Relaxed crystal structures

NaCoPdF6 (R3), relaxed in r2SCAN+U:
{"group": "R3", "cell": {"a": 5.468, "c": 13.364}, "sites": [["Na", "3a", 0, 0, 0.285], ["Co", "3a", 0, 0, 0.0592], ["Pd", "3a", 0, 0, 0.5585], ["F", "9b", 0.0501, 0.2976, 0.1413], ["F", "9b", 0.9503, 0.6963, 0.9801]]}

CsCoPdF5 (Imma), relaxed in r2SCAN+U:
{"group": "Imma", "cell": {"a": 6.473, "b": 7.648, "c": 10.573}, "sites": [["Cs", "4e", 0, 0.25, 0.6132], ["Co", "4a", 0, 0, 0], ["Pd", "4c", 0.25, 0.25, 0.25], ["F", "4e", 0, 0.25, 0.9318], ["F", "16j", 0.2345, 0.0658, 0.1195]]}

Rb2CoPdF6 (P4/mmm), relaxed in r2SCAN+U:
{"group": "P4/mmm", "cell": {"a": 4.228, "c": 8.393}, "sites": [["Rb", "2h", 0.5, 0.5, 0.2461], ["Co", "1a", 0, 0, 0], ["Pd", "1b", 0, 0, 0.5], ["F", "2f", 0, 0.5, 0], ["F", "2e", 0, 0.5, 0.5], ["F", "2g", 0, 0, 0.2385]]}

Rb2CoPdF6 (C2/m), relaxed in r2SCAN+U:
{"group": "C2/m", "cell": {"a": 11.082, "b": 5.767, "c": 5.744, "beta": 120.78}, "sites": [["Rb", "4i", 0.2514, 0, 0.7527], ["Co", "2a", 0, 0, 0], ["Pd", "2d", 0, 0.5, 0.5], ["F", "4i", 0.2031, 0, 0.2114], ["F", "8j", 0.0055, 0.2559, 0.7508]]}

Rb2CoPdF6 (Fm-3m), relaxed in r2SCANh:
{"group": "Fm-3m", "cell": {"a": 8.398}, "sites": [["Rb", "8c", 0.25, 0.25, 0.25], ["Co", "4a", 0, 0, 0], ["Pd", "4b", 0.5, 0.5, 0.5], ["F", "24e", 0.241, 0, 0]]}
